Relaxed structures from a DFT study of F on O's site in amorphous In-Ga-Zn oxide (In:Ga:Zn = 2:1:3)

They can include metastable forms and reference structures, such as a clean host or a free molecule. Learned potentials proposed many of the starting structures, and made any amorphous part.

A periodic cell (FGa12In24O89Zn36, charge +1), relaxed in r2SCAN:
162
Lattice="12.5601 0 0 0 12.5601 0 0 0 12.5601" pbc="T T T"
O 3.122 0.528 0.068
O 12.546 1.414 0.06
In 8.708 2.698 0.262
Zn 10.86 5.271 0.261
O 5.56 2.215 0.433
O 8.9 4.944 0.422
In 9.17 9.769 0.444
O 0.901 11.074 0.355
Zn 2.929 8.268 0.456
Ga 6.098 0.472 0.656
O 7.85 0.75 0.972
In 3.474 2.504 1.012
Zn 12.317 7.865 1.093
O 10.294 11.666 1.086
O 7.075 9.925 1.174
O 10.296 1.732 1.287
O 6.714 6.546 1.306
In 3.064 11.267 1.345
O 1.395 3.2 1.458
O 3.658 4.886 1.5
O 11.942 6.012 1.617
O 1.681 7.541 1.744
In 1.568 5.384 1.8
O 5.231 11.925 1.835
Zn 12.176 11.229 1.867
In 12.256 2.127 2.099
Ga 7.837 5.19 2.111
Ga 9.138 0.259 2.184
Zn 7.392 8.16 2.204
O 8.059 3.299 2.267
Zn 5.019 5.957 2.29
O 9.273 8.807 2.285
O 12.253 9.321 2.447
O 3.424 9.555 2.672
Ga 6.415 10.812 2.846
O 4.422 2.317 2.929
O 2.607 12.553 2.888
O 12.351 0.255 2.997
Zn 6.266 2.992 3.124
O 9.036 6.096 3.123
Zn 10.947 5.633 3.219
O 8.028 11.639 3.315
Zn 4.365 0.429 3.437
O 11.459 3.659 3.419
O 6.335 4.938 3.389
Ga 10.704 8.888 3.408
In 1.59 8.993 3.471
Zn 9.497 3.07 3.71
O 6.465 9.148 3.735
O 9.499 1.101 3.827
Zn 3.103 3.355 3.924
O 1.755 4.85 3.893
O 4.334 6.796 4.017
Zn 4.545 8.782 4.091
O 11.041 7.307 4.301
Zn 10.912 12.436 4.282
O 10.638 10.469 4.396
O 5.522 11.868 4.437
In 1.377 0.025 4.594
O 1.712 2.147 4.706
Zn 8.763 10.344 4.726
O 1.058 10.553 4.687
O 6.932 2.412 4.856
Zn 2.675 6.204 4.905
In 7.343 0.356 5.098
In 0.319 3.682 5.1
In 8.792 6.53 5.127
O 9.25 4.311 5.265
In 5.583 5.514 5.253
O 1.681 7.839 5.263
O 4.204 3.896 5.453
O 8.799 8.61 5.65
Zn 12.364 7.432 5.701
Zn 12.141 10.445 5.928
O 11.992 12.429 5.887
O 6.879 6.858 6.045
O 4.596 9.273 6.046
O 7.608 11.045 6.144
Zn 8.238 2.899 6.247
O 12.314 5.529 6.157
In 6.726 8.996 6.239
Zn 4.707 11.829 6.243
O 2.844 0.153 6.274
Zn 5.516 2.691 6.368
O 11.513 2.763 6.445
Zn 2.748 2.115 6.533
O 8.796 1.007 6.592
O 5.861 0.873 6.738
Zn 10.681 1.04 6.669
O 3.1 6.181 6.929
O 11.621 8.821 6.876
In 10.537 4.546 7.015
O 1.437 3.489 7.117
O 6.088 4.516 7.237
O 9.399 6.315 7.211
In 2.983 8.377 7.152
Zn 9.807 8.282 7.311
Zn 4.068 4.607 7.529
O 1.656 9.922 7.617
Zn 8.328 11.911 7.713
In 1.155 5.455 7.782
O 3.885 2.757 8.002
O 8.761 3.592 8.016
In 2.371 11.768 8.13
In 7.696 5.487 8.283
O 7.047 9.373 8.29
O 4.558 11.63 8.276
O 0.57 0.245 8.428
In 0.139 2.415 8.389
O 10.145 11.383 8.411
Zn 0.208 8.944 8.452
Zn 5.691 0.77 8.638
O 10.803 1.503 8.805
O 11.855 4.457 8.769
O 1.081 7.253 8.762
Zn 5.346 10.027 8.941
O 3.816 8.71 9.111
O 7.584 0.386 9.191
O 9.419 8.468 9.24
Ga 11.521 12.379 9.19
In 8.856 2.073 9.476
F 2.322 4.941 9.544
O 6.687 6.76 9.674
Ga 10.04 10.134 9.732
Zn 3.2 2.74 9.805
Ga 7.569 8.48 9.91
O 11.847 9.762 9.897
O 9.07 5.462 10.061
O 4.971 1.707 10.204
O 1.294 2.143 10.189
Ga 10.825 4.939 10.214
Zn 4.889 7.489 10.274
O 2.636 11.665 10.279
Zn 2.945 9.705 10.591
O 5.989 9.162 10.685
In 1.336 6.775 10.768
Zn 4.255 0.048 11.025
O 7.654 2.977 11.002
O 11.616 6.428 11.047
Zn 10.204 7.652 10.979
O 11.813 12.029 11.011
Zn 7.909 12.265 11.012
O 8.902 10.602 11.085
O 9.422 1.057 11.312
Ga 5.823 2.977 11.298
In 1.297 0.239 11.487
O 5.693 4.803 11.501
O 3.501 7.01 11.53
O 1.394 8.776 11.457
O 11.234 3.763 11.612
In 7.528 5.896 11.617
Ga 12.519 9.982 11.637
O 3.184 3.353 11.669
O 8.397 7.903 11.656
O 6.033 12.006 11.663
In 0.825 3.381 11.833
Zn 3.81 5.179 12.074
O 1.334 5.352 12.229
Ga 10.858 0.54 12.344
Zn 5.78 10.065 12.337
O 11.155 8.943 12.424
O 3.807 9.926 12.424

A periodic cell (FGa12In24O89Zn36, charge +1), relaxed in HSE06:
162
Lattice="12.5601 0 0 0 12.5601 0 0 0 12.5601" pbc="T T T"
O 3.109 0.525 0.084
O 12.552 1.41 0.064
Zn 10.868 5.271 0.249
In 8.705 2.703 0.267
O 0.901 11.068 0.344
O 5.544 2.198 0.425
O 8.899 4.938 0.417
Zn 2.922 8.265 0.454
In 9.187 9.796 0.456
Ga 6.106 0.471 0.654
O 7.852 0.762 0.974
In 3.472 2.512 1.005
Zn 12.319 7.86 1.11
O 10.295 11.686 1.093
O 7.096 9.952 1.16
O 10.302 1.753 1.266
O 6.723 6.548 1.314
In 3.077 11.263 1.352
O 1.392 3.196 1.452
O 3.648 4.891 1.491
O 11.947 6.003 1.618
O 1.679 7.533 1.749
In 1.568 5.38 1.794
O 5.241 11.929 1.837
Zn 12.185 11.237 1.86
In 12.254 2.13 2.093
Ga 7.842 5.193 2.11
Ga 9.138 0.279 2.183
Zn 7.392 8.18 2.182
O 8.063 3.304 2.262
Zn 5.022 5.946 2.283
O 9.281 8.809 2.272
O 12.253 9.325 2.454
O 3.404 9.551 2.674
Ga 6.428 10.829 2.841
O 4.409 2.325 2.916
O 2.609 12.515 2.907
O 12.37 0.267 2.987
Zn 6.271 2.99 3.138
O 9.042 6.075 3.136
Zn 10.956 5.637 3.22
O 8.019 11.671 3.331
Zn 4.361 0.438 3.423
O 11.482 3.653 3.421
O 6.335 4.928 3.377
Ga 10.7 8.893 3.407
In 1.582 9.005 3.473
Zn 9.515 3.077 3.696
O 6.459 9.17 3.708
O 9.539 1.112 3.8
Zn 3.099 3.355 3.936
O 1.745 4.847 3.889
O 4.328 6.783 4.005
Zn 4.552 8.768 4.077
O 11.04 7.316 4.297
Zn 10.93 12.433 4.264
O 10.62 10.47 4.388
O 5.51 11.892 4.451
In 1.377 0.023 4.601
O 1.713 2.145 4.729
Zn 8.75 10.35 4.737
O 1.046 10.559 4.686
O 6.926 2.398 4.867
Zn 2.666 6.211 4.896
In 7.312 0.349 5.12
In 0.32 3.679 5.107
In 8.791 6.528 5.125
In 5.587 5.515 5.225
O 1.675 7.848 5.244
O 9.263 4.306 5.267
O 4.213 3.922 5.448
Zn 12.364 7.429 5.696
O 8.8 8.606 5.651
Zn 12.119 10.444 5.912
O 11.991 12.431 5.876
O 6.875 6.871 5.952
O 4.608 9.215 6.039
Zn 8.266 2.878 6.229
O 12.312 5.524 6.163
In 6.729 8.981 6.234
O 7.593 11.038 6.156
O 2.821 0.153 6.299
Zn 4.693 11.889 6.257
Zn 5.519 2.722 6.396
O 11.515 2.778 6.451
O 8.813 0.983 6.551
Zn 2.727 2.117 6.557
Zn 10.7 1.052 6.67
O 5.865 0.9 6.762
O 3.059 6.199 6.933
O 11.622 8.818 6.878
In 10.532 4.547 7.012
O 1.417 3.491 7.14
In 3 8.38 7.141
O 6.087 4.558 7.234
O 9.371 6.298 7.21
Zn 9.806 8.269 7.313
Zn 4.063 4.637 7.514
O 1.679 9.902 7.642
Zn 8.358 11.926 7.701
In 1.139 5.454 7.79
O 3.884 2.786 7.99
O 8.754 3.566 8.013
In 2.359 11.758 8.142
In 7.703 5.45 8.305
O 7.03 9.316 8.277
O 4.55 11.622 8.279
O 0.57 0.255 8.428
In 0.128 2.426 8.406
O 10.156 11.388 8.429
Zn 0.21 8.932 8.455
Zn 5.702 0.748 8.658
O 10.803 1.507 8.803
O 11.834 4.458 8.765
O 1.022 7.217 8.803
Zn 5.343 10.002 8.916
O 3.809 8.7 9.11
O 7.603 0.39 9.187
O 9.419 8.483 9.245
Ga 11.527 12.392 9.197
In 8.861 2.074 9.488
F 2.348 4.943 9.526
O 6.69 6.733 9.674
Ga 10.048 10.14 9.743
Zn 3.194 2.754 9.797
Ga 7.564 8.449 9.901
O 11.852 9.766 9.907
O 9.058 5.415 10.061
O 4.961 1.713 10.201
O 1.288 2.148 10.194
Ga 10.822 4.936 10.218
Zn 4.888 7.488 10.269
O 2.627 11.672 10.284
Zn 2.944 9.706 10.598
O 5.995 9.154 10.675
In 1.338 6.769 10.784
Zn 4.244 0.066 11.044
O 7.65 2.944 11.015
Zn 10.203 7.673 10.992
O 11.82 12.044 11.009
Zn 7.921 12.266 11.008
O 11.584 6.418 11.072
O 8.925 10.609 11.104
O 9.43 1.062 11.309
Ga 5.823 2.968 11.303
In 1.295 0.234 11.5
O 5.713 4.791 11.508
O 3.498 7.004 11.529
O 1.394 8.765 11.46
O 11.255 3.76 11.602
In 7.539 5.886 11.615
O 8.386 7.885 11.641
Ga 12.524 9.971 11.64
O 3.183 3.352 11.672
O 6.035 12.017 11.661
In 0.827 3.375 11.837
Zn 3.826 5.174 12.071
O 1.32 5.344 12.224
Ga 10.862 0.554 12.341
Zn 5.792 10.073 12.319
O 11.156 8.949 12.431
O 3.81 9.929 12.435

A periodic cell (Ga12In24O90Zn36), relaxed in r2SCAN:
162
Lattice="12.5601 0 0 0 12.5601 0 0 0 12.5601" pbc="T T T"
O 3.12 0.52 0.068
O 0.013 1.406 0.096
Zn 10.893 5.28 0.249
In 8.694 2.721 0.32
O 0.927 11.039 0.305
O 5.571 2.217 0.428
In 9.205 9.765 0.438
O 8.931 4.955 0.475
Zn 2.945 8.269 0.451
Ga 6.122 0.489 0.669
O 7.858 0.786 1.027
In 3.489 2.47 1.032
Zn 12.343 7.84 1.09
O 10.302 11.678 1.078
O 7.106 9.937 1.181
O 10.306 1.754 1.298
In 3.087 11.277 1.349
O 6.737 6.541 1.359
O 1.409 3.218 1.473
O 3.705 4.906 1.562
O 11.972 5.995 1.622
In 1.601 5.4 1.783
O 1.705 7.556 1.753
Zn 12.195 11.243 1.814
O 5.251 11.928 1.834
In 12.272 2.139 2.125
Ga 9.163 0.262 2.2
Ga 7.853 5.22 2.186
Zn 7.421 8.178 2.224
O 8.022 3.344 2.331
O 9.307 8.819 2.287
Zn 5.055 5.973 2.405
O 12.278 9.352 2.41
O 3.423 9.595 2.697
O 2.632 0.022 2.879
O 4.455 2.326 2.927
Ga 6.439 10.829 2.854
O 12.359 0.241 2.981
Zn 10.978 5.663 3.249
O 9.067 6.137 3.179
Zn 6.23 3.12 3.298
O 8.058 11.639 3.328
Zn 4.392 0.448 3.448
O 11.45 3.672 3.432
Ga 10.751 8.89 3.401
In 1.585 9.008 3.476
O 6.382 5.061 3.602
Zn 9.497 3.074 3.739
O 6.48 9.162 3.739
O 9.533 1.104 3.839
Zn 3.095 3.369 3.889
O 1.745 4.869 3.884
O 4.294 6.866 4.026
Zn 4.553 8.837 4.116
O 11.201 7.339 4.254
Zn 10.933 12.409 4.277
O 10.645 10.45 4.419
O 5.55 11.877 4.432
In 1.395 0.041 4.589
O 1.682 2.158 4.625
Zn 8.762 10.294 4.712
O 1.063 10.574 4.692
O 6.967 2.421 4.93
Zn 2.613 6.254 4.863
In 7.358 0.359 5.122
In 0.319 3.686 5.104
In 8.608 6.435 5.165
O 9.258 4.311 5.299
O 1.691 7.89 5.293
O 4.226 3.781 5.409
In 5.333 5.582 5.465
O 8.779 8.541 5.627
Zn 12.386 7.437 5.756
Zn 12.156 10.45 5.941
O 12.009 12.437 5.886
O 4.619 9.354 6.07
O 7.644 11.028 6.145
O 2.875 0.188 6.248
O 12.387 5.537 6.208
O 6.779 6.862 6.154
Zn 4.725 11.819 6.248
Zn 8.273 2.88 6.292
In 6.734 9.009 6.28
O 11.497 2.783 6.441
Zn 2.84 2.187 6.47
Zn 5.503 2.725 6.497
O 8.821 0.985 6.608
O 5.888 0.861 6.745
Zn 10.702 1.046 6.665
O 3.332 6.21 6.798
O 11.625 8.838 6.908
In 10.574 4.581 7.035
O 1.442 3.431 7.066
O 9.373 6.307 7.22
In 3.015 8.37 7.169
Zn 9.809 8.262 7.288
O 6.014 4.552 7.424
O 1.705 9.943 7.636
Zn 8.335 11.902 7.731
In 1.327 5.396 7.777
O 3.94 2.708 7.997
O 8.771 3.596 8.043
Zn 4.142 4.717 8.055
In 2.396 11.809 8.113
O 7.097 9.415 8.324
O 4.575 11.641 8.292
O 0.583 0.26 8.426
In 0.158 2.421 8.386
In 7.711 5.48 8.351
O 10.165 11.383 8.421
Zn 0.26 8.939 8.458
Zn 5.672 0.809 8.642
O 1.205 7.272 8.653
O 10.812 1.521 8.803
O 11.895 4.453 8.774
Zn 5.379 10.052 8.968
O 3.869 8.702 9.135
O 7.587 0.4 9.195
O 9.471 8.467 9.246
Ga 11.53 12.402 9.187
O 2.683 4.99 9.398
In 8.873 2.077 9.507
O 6.746 6.794 9.725
Ga 10.103 10.13 9.74
Zn 3.171 2.879 9.801
Ga 7.626 8.522 9.947
O 11.919 9.799 9.898
O 9.107 5.451 10.091
O 4.978 1.743 10.216
O 1.297 2.166 10.2
Ga 10.877 4.929 10.226
Zn 4.963 7.508 10.305
O 2.656 11.685 10.271
In 1.651 6.672 10.628
Zn 2.983 9.738 10.583
O 6.037 9.199 10.707
Zn 4.265 0.095 11.028
O 7.686 2.997 11.033
Zn 10.239 7.617 10.974
O 11.808 12.09 10.998
Zn 7.921 12.249 10.998
O 11.647 6.406 11.059
O 8.916 10.579 11.066
O 9.406 1.049 11.335
Ga 5.851 2.979 11.304
O 1.479 8.691 11.398
In 1.292 0.241 11.465
O 5.742 4.807 11.506
O 11.263 3.743 11.626
O 3.636 7.008 11.605
Ga 0.047 9.879 11.631
O 3.194 3.352 11.727
In 7.574 5.899 11.658
O 8.444 7.91 11.686
O 6.052 12.027 11.673
In 0.852 3.393 11.859
Zn 3.892 5.155 12.139
O 1.376 5.38 12.202
Ga 10.87 0.571 12.343
O 11.193 8.922 12.412
O 3.825 9.935 12.431
Zn 5.794 10.093 12.36

A periodic cell (FGa12In24O89Zn36, charge -1), relaxed in r2SCAN:
162
Lattice="12.5601 0 0 0 12.5601 0 0 0 12.5601" pbc="T T T"
O 3.109 0.581 0.058
O 12.52 1.368 0.099
O 0.926 11.086 0.206
O 5.588 2.211 0.421
In 8.597 2.685 0.359
Zn 10.833 5.158 0.402
In 9.189 9.727 0.382
O 8.917 4.921 0.518
Ga 6.075 0.46 0.634
Zn 3.092 8.309 0.748
In 3.52 2.537 1.023
O 10.284 11.67 0.997
O 7.796 0.755 1.062
O 7.08 9.918 1.121
Zn 12.221 7.78 1.158
O 10.25 1.716 1.277
In 3.027 11.279 1.275
O 1.368 3.227 1.423
O 6.866 6.52 1.424
O 3.682 4.769 1.662
O 11.96 5.891 1.692
O 1.578 7.487 1.749
Zn 12.198 11.38 1.671
In 1.591 5.375 1.847
O 5.204 11.877 1.774
In 12.217 2.139 2.096
Ga 9.163 0.226 2.16
Zn 7.438 8.207 2.218
O 12.296 9.559 2.249
Ga 7.976 5.226 2.285
Zn 5.076 5.966 2.34
O 9.33 8.849 2.29
O 8.032 3.338 2.37
O 3.239 9.462 2.547
Ga 6.463 10.855 2.808
O 4.437 2.3 2.933
O 2.63 12.46 2.899
O 12.334 0.232 2.976
Zn 6.221 3.132 3.277
O 9.227 6.121 3.301
Ga 10.831 9.031 3.311
O 8.147 11.524 3.255
Zn 4.393 0.42 3.399
O 11.432 3.541 3.44
In 1.356 8.821 3.433
Zn 11.166 5.725 3.539
O 6.424 5.084 3.626
O 6.434 9.172 3.686
O 9.46 1.058 3.839
Zn 9.488 3.047 3.82
Zn 3.072 3.334 3.898
O 1.759 4.869 3.949
O 11.829 7.642 3.922
Zn 4.507 8.785 3.903
O 4.27 6.843 3.965
O 5.668 11.935 4.327
Zn 10.896 12.423 4.285
O 10.73 10.465 4.482
In 1.337 12.493 4.534
O 1.658 2.07 4.595
Zn 8.828 10.241 4.667
O 6.868 2.359 4.879
O 1.264 10.388 4.855
Zn 2.67 6.236 4.978
In 7.451 0.382 5.065
In 0.308 3.677 5.109
In 8.446 6.324 5.214
O 9.097 4.229 5.344
O 4.144 3.781 5.45
O 1.691 7.835 5.37
In 5.359 5.525 5.515
O 8.796 8.476 5.533
O 11.786 5.497 5.554
Zn 12.35 7.31 5.804
O 4.557 9.692 5.79
O 12.011 12.454 5.855
O 6.654 6.987 6.08
In 6.697 9.077 6.122
Zn 12.137 10.475 6.116
O 7.733 11.029 6.096
Zn 4.772 11.816 6.176
O 2.838 12.516 6.175
Zn 2.569 1.893 6.431
Zn 7.967 3.013 6.414
In 2.585 9.432 6.425
Zn 5.37 2.604 6.457
O 11.517 2.8 6.474
O 8.801 1.071 6.623
O 5.918 0.778 6.721
Zn 10.688 1.116 6.654
O 3.598 6.126 6.78
O 11.588 8.69 6.924
O 1.439 3.478 6.962
In 10.491 4.564 7
O 6.412 4.322 7.078
Zn 9.74 8.195 7.247
Zn 3.153 4.307 7.309
O 9.229 6.274 7.251
O 1.105 10.35 7.578
Zn 8.405 11.95 7.671
O 3.774 2.469 7.886
O 8.823 3.595 8.169
O 6.885 9.352 8.199
In 2.378 11.92 8.211
O 4.527 11.733 8.345
O 0.632 0.486 8.377
In 0.15 2.65 8.404
O 10.261 11.376 8.356
In 7.676 5.382 8.463
Zn 0.272 8.809 8.462
Zn 5.707 0.763 8.626
O 3.362 9.216 8.615
In 3.367 6.983 8.699
O 10.821 1.565 8.811
O 11.7 4.493 8.777
O 1.22 7.177 8.754
Zn 5.179 9.984 8.834
Ga 11.594 12.48 9.096
O 7.607 0.353 9.169
O 9.329 8.529 9.181
F 2.689 4.746 9.307
In 8.873 2.034 9.515
Ga 10.118 10.14 9.7
Zn 3.247 2.768 9.777
O 6.752 6.739 9.775
Ga 7.471 8.505 9.818
O 11.864 9.599 9.945
O 5.003 1.761 10.184
O 1.307 2.23 10.218
O 9.084 5.547 10.226
Ga 10.774 4.844 10.276
O 2.608 11.715 10.302
O 5.857 9.161 10.589
Zn 2.908 9.721 10.566
In 0.96 6.757 10.729
Zn 4.941 7.326 10.678
Zn 10.031 7.534 10.841
O 11.806 12.082 10.898
Zn 4.253 0.086 11
O 7.665 2.988 11.038
O 8.956 10.613 11.035
Zn 7.896 12.218 10.977
O 11.502 6.389 11.133
O 9.353 1.037 11.34
Ga 5.825 3.017 11.306
In 1.263 0.291 11.445
O 1.47 8.664 11.46
O 5.729 4.827 11.571
O 6.035 12.011 11.632
O 3.265 3.398 11.688
O 11.326 3.747 11.68
O 8.331 7.99 11.674
Ga 0.008 9.837 11.66
In 7.517 5.959 11.791
In 0.912 3.44 11.859
Zn 3.821 5.234 12.208
O 1.55 5.437 12.156
Ga 10.838 0.551 12.28
O 3.787 10.001 12.347
Zn 5.757 10.046 12.29
O 11.162 8.858 12.434
O 4.282 7.092 12.469

A periodic cell (FGa12In24O89Zn36, charge -1), relaxed in HSE06:
162
Lattice="12.5601 0 0 0 12.5601 0 0 0 12.5601" pbc="T T T"
O 3.097 0.584 0.072
O 12.517 1.361 0.103
O 0.929 11.087 0.203
O 5.572 2.196 0.412
In 8.6 2.693 0.368
Zn 10.833 5.164 0.39
In 9.202 9.712 0.379
O 8.914 4.921 0.514
Ga 6.085 0.459 0.634
Zn 3.091 8.306 0.751
In 3.519 2.545 1.018
O 10.286 11.685 1.006
O 7.801 0.769 1.057
O 7.094 9.928 1.114
Zn 12.224 7.778 1.186
O 10.251 1.733 1.262
In 3.033 11.279 1.276
O 1.361 3.225 1.414
O 6.873 6.521 1.429
O 3.667 4.767 1.66
O 11.959 5.882 1.693
Zn 12.202 11.386 1.668
In 1.584 5.369 1.846
O 1.578 7.477 1.769
O 5.216 11.882 1.775
In 12.213 2.139 2.085
Ga 9.161 0.236 2.156
Zn 7.438 8.22 2.208
Ga 7.967 5.227 2.29
Zn 5.071 5.958 2.343
O 9.336 8.859 2.288
O 12.307 9.571 2.273
O 8.034 3.346 2.365
O 3.233 9.458 2.543
Ga 6.468 10.865 2.809
O 4.423 2.302 2.92
O 2.635 12.422 2.914
O 12.355 0.244 2.97
Zn 6.222 3.128 3.288
O 9.215 6.109 3.314
Ga 10.832 9.042 3.312
O 8.136 11.547 3.266
Zn 4.391 0.423 3.386
O 11.448 3.527 3.441
In 1.363 8.833 3.43
Zn 11.162 5.723 3.539
O 6.409 5.073 3.617
O 6.429 9.186 3.675
O 9.486 1.055 3.82
Zn 9.496 3.042 3.815
Zn 3.069 3.332 3.908
O 1.752 4.867 3.947
O 11.815 7.644 3.912
Zn 4.507 8.783 3.903
O 4.271 6.841 3.963
O 5.66 11.944 4.333
Zn 10.915 12.418 4.268
O 10.714 10.465 4.484
In 1.342 12.494 4.537
O 1.663 2.064 4.611
Zn 8.816 10.248 4.677
O 6.876 2.344 4.878
O 1.268 10.392 4.852
Zn 2.673 6.241 4.97
In 7.432 0.375 5.079
In 0.31 3.671 5.11
In 8.449 6.322 5.22
O 9.104 4.229 5.346
O 4.151 3.794 5.446
O 1.696 7.848 5.354
In 5.355 5.526 5.512
O 8.784 8.475 5.537
O 11.788 5.49 5.553
Zn 12.353 7.31 5.784
O 4.546 9.682 5.79
O 12.017 12.453 5.844
O 6.65 6.99 6.019
In 6.69 9.068 6.111
Zn 12.142 10.475 6.109
O 7.716 11.023 6.107
Zn 4.765 11.831 6.185
O 2.825 12.507 6.192
Zn 2.558 1.886 6.448
Zn 7.975 3.009 6.405
In 2.578 9.443 6.411
Zn 5.368 2.624 6.478
O 11.52 2.807 6.472
O 8.814 1.056 6.595
O 5.918 0.794 6.731
Zn 10.703 1.121 6.654
O 3.592 6.13 6.781
O 11.589 8.681 6.921
O 1.427 3.471 6.965
In 10.49 4.559 6.99
O 6.427 4.336 7.072
O 9.224 6.262 7.25
Zn 9.739 8.191 7.242
Zn 3.137 4.313 7.306
O 1.107 10.345 7.57
Zn 8.429 11.964 7.665
O 3.773 2.483 7.88
O 8.82 3.581 8.176
O 6.846 9.297 8.177
In 2.37 11.905 8.22
O 4.519 11.728 8.345
O 0.635 0.488 8.382
In 0.147 2.65 8.405
O 10.267 11.379 8.38
In 7.689 5.362 8.465
Zn 0.263 8.813 8.464
Zn 5.713 0.744 8.637
O 3.336 9.23 8.607
In 3.356 6.996 8.695
O 10.823 1.564 8.805
O 11.686 4.479 8.762
O 1.218 7.183 8.782
Zn 5.161 9.963 8.815
Ga 11.6 12.488 9.106
O 7.621 0.359 9.168
O 9.309 8.548 9.173
F 2.687 4.742 9.304
In 8.882 2.032 9.523
Ga 10.119 10.14 9.717
Zn 3.244 2.777 9.774
O 6.771 6.711 9.775
Ga 7.451 8.482 9.797
O 11.858 9.592 9.963
O 5 1.77 10.184
O 1.299 2.235 10.223
O 9.101 5.536 10.227
Ga 10.798 4.848 10.271
O 2.603 11.733 10.306
O 5.862 9.153 10.582
Zn 2.898 9.735 10.577
In 0.961 6.771 10.747
Zn 4.934 7.322 10.677
Zn 9.992 7.49 10.788
O 11.816 12.091 10.899
Zn 4.247 0.107 11.021
Zn 7.909 12.219 10.976
O 7.673 2.967 11.054
O 11.503 6.405 11.113
O 8.974 10.616 11.058
O 9.367 1.035 11.331
Ga 5.836 3.009 11.311
In 1.26 0.294 11.456
O 1.469 8.668 11.47
O 5.745 4.816 11.578
O 6.039 12.021 11.632
O 3.255 3.399 11.696
O 11.358 3.767 11.672
O 8.331 7.975 11.668
Ga 0.006 9.832 11.673
In 7.518 5.956 11.797
In 0.928 3.446 11.858
Zn 3.829 5.232 12.215
O 1.54 5.442 12.156
Ga 10.838 0.552 12.282
Zn 5.766 10.054 12.278
O 3.791 10.012 12.355
O 4.287 7.091 12.477
O 11.176 8.87 12.468

A periodic cell (Ga12In24O90Zn36), relaxed in r2SCAN:
162
Lattice="12.5601 0 0 0 12.5601 0 0 0 12.5601" pbc="T T T"
O 3.209 0.458 0.192
Zn 2.82 8.076 0.233
O 1.112 10.917 0.242
O 12.558 0.944 0.325
In 9.244 9.592 0.369
O 5.609 2.119 0.489
In 8.594 2.581 0.5
Zn 10.887 4.936 0.54
O 8.959 4.803 0.62
Ga 6.097 0.373 0.73
O 7.868 0.553 0.988
In 3.496 2.525 1.006
O 10.329 11.492 1.038
Zn 12.331 7.748 1.064
O 7.131 9.726 1.148
O 10.257 1.581 1.247
O 1.353 3.189 1.318
In 3.145 11.145 1.433
O 3.711 4.888 1.479
O 6.845 6.346 1.501
O 11.928 5.942 1.703
O 1.707 7.52 1.717
Zn 12.367 11.384 1.669
In 1.594 5.36 1.817
O 5.309 11.775 1.938
In 12.202 2.113 2.027
Ga 9.207 0.055 2.134
O 9.414 8.658 2.233
O 12.367 9.522 2.21
Ga 7.999 5.058 2.345
Zn 7.564 7.993 2.284
O 8.06 3.2 2.489
Zn 5.123 5.644 2.508
Ga 6.511 10.584 2.79
O 4.276 2.405 2.905
O 12.373 0.229 3.02
O 3.355 9.461 3.037
Ga 10.896 9.004 3.231
O 2.877 12.249 3.204
O 11.347 3.581 3.256
O 8.144 11.318 3.274
O 9.119 6.024 3.433
Zn 4.682 0.537 3.51
Zn 6.268 3.04 3.466
Zn 11.069 5.79 3.504
In 1.34 8.714 3.491
O 6.449 8.947 3.701
O 9.529 0.877 3.8
O 6.428 4.919 3.821
O 1.662 4.793 3.89
O 11.872 7.617 3.903
Zn 3.034 3.34 3.971
O 4.161 6.439 4.041
Zn 4.647 8.249 3.99
Zn 9.625 2.89 4.056
O 6.346 1.347 4.173
Zn 10.968 12.254 4.323
O 10.72 10.347 4.468
In 1.263 0.092 4.595
O 1.562 2.141 4.692
O 1.266 10.484 4.729
O 5.362 11.504 4.665
Zn 8.884 9.989 4.787
In 3.421 10.677 4.832
In 7.75 0.145 4.923
In 0.12 3.701 5.027
Zn 2.469 6.137 4.994
In 8.175 6.079 5.28
O 8.612 3.89 5.449
O 1.603 7.789 5.415
O 11.541 5.454 5.54
O 8.679 8.272 5.616
O 4.035 3.539 5.654
In 5.092 5.375 5.807
Zn 12.265 7.236 5.8
O 11.091 2.667 5.89
O 4.408 9.08 5.922
O 12.068 12.306 5.924
O 6.442 6.88 6.087
O 7.733 10.918 6.1
O 2.99 12.473 6.082
In 6.635 8.967 6.212
Zn 12.447 10.337 6.17
Zn 5.062 12.525 6.323
Zn 2.512 2.336 6.423
O 8.834 0.872 6.579
Zn 10.771 0.996 6.724
Zn 7.659 2.627 6.66
O 3.331 6.13 6.822
In 10.253 4.29 6.93
O 11.576 8.671 6.912
O 6.108 1.442 7.021
O 1.121 3.659 6.982
Zn 9.737 7.994 7.243
In 2.888 8.248 7.246
O 9.105 6.074 7.253
Zn 4.876 2.92 7.414
O 6.132 4.368 7.453
O 1.606 10.032 7.599
Zn 8.461 11.792 7.692
Zn 1.911 5.248 7.846
O 3.307 1.992 8.126
In 2.542 11.921 8.116
O 8.634 3.375 8.229
O 7.057 9.328 8.239
O 4.766 11.762 8.202
O 0.73 0.371 8.375
O 1.383 7.157 8.448
Zn 0.259 8.738 8.439
O 10.321 11.33 8.361
In 0.295 2.598 8.636
In 7.662 5.261 8.616
O 10.948 1.451 8.738
O 11.446 4.176 8.655
Zn 5.927 0.717 8.844
Zn 5.424 10.102 8.903
O 3.897 8.82 9.071
Ga 11.714 12.353 9.124
O 7.743 0.202 9.23
O 9.425 8.39 9.176
In 9.025 1.916 9.606
O 1.763 4.508 9.649
Ga 10.134 10.048 9.636
Zn 3.098 2.814 9.84
O 6.743 6.749 9.803
Ga 7.636 8.457 9.891
O 11.888 9.555 9.861
O 5.043 1.799 10.207
Ga 10.866 4.886 10.21
Zn 4.964 7.529 10.175
O 9.082 5.375 10.283
O 2.801 11.681 10.269
O 1.235 1.984 10.464
O 11.78 6.451 10.54
In 1.401 6.584 10.486
O 6.078 9.202 10.648
Zn 3.018 9.734 10.595
Zn 10.322 7.559 10.895
O 11.955 11.88 10.923
O 8.957 10.437 11.003
Zn 4.31 0.146 11.065
Zn 7.951 12.095 11.074
O 7.757 2.756 11.161
O 9.512 0.785 11.272
O 3.586 6.911 11.348
O 1.496 8.648 11.266
Ga 5.93 2.929 11.387
In 1.383 0.155 11.552
O 5.877 4.745 11.618
Ga 0.063 9.838 11.56
O 3.314 3.403 11.683
In 1.022 3.638 11.716
O 11.407 3.791 11.652
O 8.53 7.837 11.699
O 6.038 11.95 11.703
In 7.635 5.896 11.838
Zn 4.009 5.212 12.107
Ga 10.899 0.346 12.323
O 1.347 5.583 12.304
Zn 5.801 9.973 12.347
O 11.254 8.797 12.356
O 3.845 9.77 12.54
